Relaxed structures: amorphous Ta66Ti34 oxide

A learned potential made each cell by melting and quenching, and DFT then relaxed it at 0 K.

A cell of the glass, with its volume free (O70Ta20Ti10), relaxed in r2SCAN+rVV10:
100
Lattice="10.8722 0 0 0 10.8722 0 0 0 10.8722" pbc="T T T"
O 3.591 1.426 0.02
O 8.304 6.114 0.031
O 8.89 3.809 0.311
Ta 4.631 4.704 0.326
Ta 1.411 6.598 0.447
O 6.476 4.003 0.554
O 8.815 9.031 0.786
O 0.87 4.925 0.898
Ta 8.568 0.125 0.975
O 10.551 7.403 1.211
Ta 10.775 3.205 1.331
O 9.741 1.542 1.374
O 3.671 3.699 1.486
Ti 2.77 1.788 1.564
O 1.619 0.227 1.687
Ta 7.791 4.867 1.748
O 5.808 5.949 1.867
O 2.388 7.169 1.986
O 7.263 0.284 2.203
O 8.087 6.685 2.383
O 4.8 8.517 2.448
O 1.242 2.719 2.509
O 9.675 4.526 2.554
O 4.022 1.086 2.651
Ta 9.61 8.103 2.787
O 9.688 10.173 2.825
Ta 6.207 7.418 3.048
Ti 0.84 10.385 3.099
O 7.2 3.862 3.214
O 7.672 8.768 3.242
O 0.613 8.541 3.302
Ta 3.081 8.056 3.525
O 2.892 9.908 3.818
O 1.238 5.314 4.035
Ta 7.92 10.616 4.082
O 8.221 1.582 4.294
Ta 10.354 4.963 4.35
O 9.635 6.865 4.294
Ta 4.351 0.477 4.415
O 4.672 7.182 4.372
O 0.703 0.537 4.523
O 6.092 10.491 4.53
O 10.539 3.09 4.714
O 5.404 2.145 4.775
O 6.909 6.751 4.82
Ta 7.199 3.056 5.041
O 2.991 1.759 5.067
O 2.291 7.399 5.129
O 8.496 4.57 5.41
O 8.982 9.772 5.401
Ta 1.043 2.127 5.508
O 3.692 5.234 5.554
O 5.834 4.354 5.678
Ti 4.023 3.318 5.79
Ti 1.919 5.754 5.846
Ti 5.334 6.126 5.927
Ti 8.289 6.355 6.041
O 2.027 3.705 6.096
O 10.8 5.471 6.229
O 4.063 10.51 6.166
O 7.455 2.118 6.699
O 0.216 1.558 7.039
O 9.31 7.528 7.006
Ti 9.6 9.339 7.126
O 0.535 9.69 7.065
O 6.893 6.2 7.167
O 5.919 8.629 7.16
O 4.45 2.725 7.335
O 4.49 6.403 7.639
O 2.864 8.611 7.685
O 1.791 6.197 7.758
Ta 4.545 9.753 7.799
O 8.386 10.533 7.828
Ti 10.763 5.53 8.152
Ta 7.59 1.264 8.429
O 8.904 5.1 8.362
O 5.529 0.502 8.491
O 2.247 2.16 8.477
O 0.418 3.984 8.637
Ti 6.158 7.34 8.63
Ti 3.195 7.062 8.735
Ta 1.36 9.589 8.773
Ta 0.332 2.053 8.945
O 9.29 2.066 8.919
O 3.087 10.699 8.887
Ta 3.931 1.785 9.052
O 6.815 2.968 9.06
O 10.283 8.882 9.137
O 7.715 8.037 9.278
O 4.721 8.274 9.367
O 0.582 0.243 9.568
O 6.14 5.695 9.632
Ta 7.702 4.48 9.689
O 4.331 3.564 9.793
O 10.791 6.457 9.813
O 1.854 8.129 9.996
O 7.658 0.547 10.32
Ta 9.257 7.692 10.312
O 3.192 6.01 10.477
O 0.878 2.541 10.764

A cell of the glass, with its volume free (O70Ta20Ti10), relaxed in r2SCAN+rVV10:
100
Lattice="10.9876 0 0 0 10.9876 0 0 0 10.9876" pbc="T T T"
O 0.299 3.605 0.114
Ti 1.432 8.257 0.055
Ta 6.692 4.528 0.335
Ta 2.304 0.083 0.519
O 8.645 9.56 0.492
O 3.669 7.687 0.605
O 6.432 0.203 0.727
Ta 10.866 5.455 0.724
O 1.364 6.533 0.711
O 9.496 6.731 0.696
O 6.162 8.616 0.81
Ta 7.971 7.788 1.181
O 3.854 10.378 1.189
O 8.256 3.859 1.291
O 6.992 6.189 1.273
O 1.298 9.533 1.534
Ti 10.367 0.868 1.744
O 5.433 3.966 1.662
O 1.41 1.123 1.927
O 8.542 1.137 1.929
Ta 4.509 8.641 2.068
O 2.881 3.583 2.417
Ta 6.66 0.564 2.535
O 10.517 2.589 2.475
O 0.028 5.321 2.564
O 4.765 1.226 2.697
O 8.108 8.258 2.929
Ta 4.605 3.024 3.049
O 5.813 9.863 3.029
Ta 8.643 3.064 3.051
O 6.791 2.435 3.211
Ti 1.463 2.743 3.186
O 10.506 10.697 3.205
O 3.021 8.703 3.314
O 5.235 7.486 3.373
Ta 1.054 9.397 3.54
O 0.508 7.693 3.559
O 8.399 4.619 4.096
O 7.704 10.752 4.079
O 2.486 1.905 4.383
O 0.85 3.934 4.426
O 9.044 1.879 4.479
Ta 0.794 5.82 4.505
O 2.515 6.449 4.52
Ta 6.984 8.776 4.529
O 2.165 10.39 4.775
O 4.894 3.382 4.875
Ti 3.961 7.721 4.962
O 7.397 7 5.121
Ta 9.362 0.059 5.158
O 10.145 6.553 5.294
O 10.81 9.604 5.391
O 5.397 8.932 5.476
O 4.762 6.202 5.604
Ta 8.545 5.594 5.73
O 0.08 1.321 5.782
O 8.422 9.28 5.816
Ta 1.878 0.804 5.95
Ti 4.831 2.56 6.524
O 9.438 4.016 6.506
O 1.108 5.404 6.545
O 3.162 8.462 6.582
O 8.867 0.758 6.8
Ti 10.069 8.519 6.818
O 3.386 1.543 6.866
O 6.431 1.93 7.136
O 7.126 5.286 7.138
Ti 9.826 2.391 7.17
Ti 5.156 5.602 7.178
O 9.057 6.964 7.431
O 0.779 7.834 7.503
O 1.623 10.609 7.464
O 4.65 3.909 7.611
Ti 2.189 9.003 7.948
O 3.59 6.215 8.121
O 0.458 2.343 8.179
Ta 1.493 5.966 8.247
O 9.897 9.582 8.186
O 5.837 6.984 8.33
O 8.828 2.475 8.687
Ta 7.681 6.585 8.672
Ta 7.098 1.662 8.878
O 2.31 4.308 9.099
O 5.698 0.318 9.236
O 2.318 7.524 9.448
O 0.112 5.694 9.454
O 8.081 10.98 9.481
O 4.953 8.906 9.564
Ta 1.334 2.909 9.708
O 7.639 8.187 9.711
Ta 4.323 7.126 9.771
O 7.949 5.253 9.885
O 6.506 2.936 10.115
O 2.137 9.862 10.051
Ti 9.736 10.039 10.059
Ta 6.522 9.918 10.247
O 2.552 1.651 10.408
O 5.209 5.617 10.442
O 10.836 8.565 10.371
O 10.769 0.371 10.925

A cell of the glass, with its volume free (O70Ta20Ti10), relaxed in r2SCAN+rVV10:
100
Lattice="11.0797 0 0 0 11.0797 0 0 0 11.0797" pbc="T T T"
O 10.618 0.296 0.009
O 3.222 6.473 0.029
Ta 8.481 0.254 0.103
Ta 5.771 3.85 0.104
Ta 8.24 5.976 0.345
O 3.725 3.867 0.371
O 3.86 8.901 0.607
O 6.655 2.635 1.185
O 6.282 5.508 1.204
O 8.541 7.539 1.353
O 9.208 1.575 1.494
O 1.101 2.329 1.457
O 11.075 9.423 1.477
O 8.731 4.545 1.584
O 4.975 0.023 1.719
Ta 0.311 0.671 1.741
O 7.741 10.402 1.699
Ti 2.597 3.35 1.839
Ta 3.635 9.901 2.118
O 2.03 10.947 2.053
Ta 8.22 2.941 2.516
O 2.122 7.831 2.57
O 3.719 2.4 2.74
O 1.925 4.755 2.771
Ti 8.077 8.7 2.752
Ti 6.358 0.151 3.009
O 4.268 6.022 3.093
Ta 6.103 5.704 3.181
Ta 0.431 8.543 3.198
O 6.75 3.991 3.365
O 10.695 0.552 3.467
O 7.341 1.477 3.519
O 7.283 7.132 3.526
O 4.412 8.964 3.512
Ti 2.492 6.251 3.571
O 9.592 8.737 3.615
O 9.321 3.173 4.05
O 6.882 9.739 3.976
O 0.406 6.82 4.156
O 4.921 0.303 4.386
O 1.174 9.703 4.364
O 1.974 1.387 4.583
Ti 3.691 1.876 4.635
O 3.891 3.682 4.992
O 6.065 5.62 5.201
Ta 0.452 0.352 5.264
Ta 5.242 9.522 5.301
O 2.885 6.132 5.413
O 8.972 5.443 5.513
O 0.233 4.525 5.739
Ta 9.732 3.522 5.846
O 6.388 8.136 5.844
O 3.627 8.756 5.917
O 10.597 1.83 6.018
Ta 10.766 6.402 6.013
Ti 7.57 6.723 5.972
Ti 4.591 4.95 6.066
O 10.35 10.128 6.105
O 9.308 7.737 6.385
O 3.989 1.575 6.456
O 1.017 7.618 6.608
O 1.682 0.041 6.757
Ti 2.853 7.426 6.857
O 5.539 10.356 7.011
O 5.349 3.828 7.259
O 4.459 6.445 7.338
O 8.628 3.351 7.421
O 7.205 6.141 7.58
Ta 9.571 9.348 7.631
O 8.672 0.024 7.785
O 10.719 5.734 7.844
O 6.476 1.525 7.917
Ta 4.511 2.243 8.081
O 7.684 8.899 8.1
O 2.669 8.954 8.304
Ta 6.922 10.675 8.299
Ta 2.022 10.692 8.509
O 3.158 3.557 8.619
O 2.303 6.506 8.748
O 0.042 10.406 8.728
Ti 7.577 2.869 8.857
Ta 5.859 6.723 8.866
O 3.383 0.84 8.968
O 10.407 8.127 8.961
O 4.737 8.136 9.376
Ti 0.17 6.278 9.451
O 5.025 5.287 9.721
O 5.59 2.631 9.776
O 8.48 1.787 9.919
Ta 2.876 4.969 9.868
O 7.423 4.324 10.18
O 7.149 6.984 10.191
Ta 2.943 8.102 10.223
O 6.824 10.899 10.177
O 1.089 4.772 10.268
O 1.844 9.981 10.429
O 9.801 5.916 10.459
Ta 10.997 9.352 10.495
O 9.073 9.659 10.492
O 0.965 7.684 10.683

A cell of the glass, with its volume free (O70Ta20Ti10), relaxed in r2SCAN+rVV10:
100
Lattice="10.9099 0 0 0 10.9099 0 0 0 10.9099" pbc="T T T"
Ta 1.385 4.173 0.203
Ta 3.404 9.771 0.233
O 7.193 3.831 0.304
Ti 7.037 8.773 0.278
O 5.342 9.232 0.311
Ti 8.288 0.659 0.455
O 10.089 0.783 0.578
O 1.524 2.269 0.63
O 3.264 4.293 0.716
O 10.357 8.206 0.814
O 0.156 5.584 1.043
O 3.776 0.511 1.141
O 5.444 5.655 1.195
Ti 5.41 1.171 1.437
O 7.24 7.54 1.638
O 7.984 10.066 1.581
O 7.704 1.675 1.845
O 3.054 8.991 1.901
O 4.928 2.734 2.324
O 1.469 4.252 2.346
O 8.843 4.37 2.488
Ti 3.042 3.307 2.599
O 0.387 10.297 2.594
Ta 10.534 8.468 2.701
Ta 6.163 6.487 2.79
O 5.802 10.879 2.772
Ta 10.594 4.915 2.952
O 10.52 2.803 3.088
O 9.902 6.741 3.101
O 4.553 7.287 3.288
O 2.128 1.836 3.444
Ta 7.585 10.812 3.448
Ta 0.347 1.053 3.463
Ti 8.579 2.81 3.466
O 6.42 4.717 3.514
O 1.269 7.849 3.551
Ta 3.038 8.449 3.714
O 9.053 9.142 3.693
O 9.264 0.898 3.792
O 3.73 4.131 3.979
O 6.946 1.886 4.15
O 2.868 10.249 4.204
Ta 5.529 3.207 4.284
O 7.119 7.243 4.337
O 0.064 4.983 4.767
O 4.36 1.773 4.925
O 7.226 9.909 5.022
O 8.744 3.581 5.099
O 0.681 0.635 5.245
Ta 8.317 8.184 5.393
Ta 2.95 0.774 5.506
O 3.452 8.114 5.607
O 10.293 8.467 5.858
O 5.901 3.81 6.034
O 8.846 6.372 6.086
Ta 9.693 4.723 6.337
O 4.085 10.662 6.604
O 10.901 2.984 6.67
O 2.212 2.048 6.76
O 9.122 1.159 6.881
O 1.646 10.107 7.04
Ti 0.051 1.184 7.052
O 3.274 4.834 7.064
O 7.608 8.636 7.146
Ti 3.35 9.044 7.108
O 0.451 5.264 7.345
O 6.066 6.134 7.282
Ta 0.27 8.796 7.44
Ta 1.687 3.839 7.465
Ta 5.135 4.467 7.599
O 1.979 7.784 7.893
O 6.491 0.407 8.022
O 4.602 2.583 8.025
O 8.826 4.194 7.997
O 10.099 10.201 8.045
Ti 6.335 7.683 8.106
O 4.514 8.127 8.24
Ta 8.329 0.27 8.382
O 0.474 1.368 8.816
O 10.443 7.735 8.856
O 6.393 4.183 9.065
Ta 5.138 1.185 9.164
Ti 2.985 6.816 9.18
O 1.923 3.63 9.272
O 4.3 5.421 9.405
O 3.885 10.767 9.363
O 8.442 1.769 9.553
O 6.937 7.576 9.764
Ta 8.577 3.913 9.865
O 1.363 5.991 9.934
O 8.188 10.024 9.956
O 8.949 5.818 10.234
O 10.332 3.599 10.49
Ta 10.505 6.783 10.464
O 3.087 7.919 10.469
Ti 0.719 0.958 10.561
O 4.779 2.495 10.622
O 6.334 0.717 10.734
O 1.604 10.29 10.663
Ta 5.306 4.334 10.785
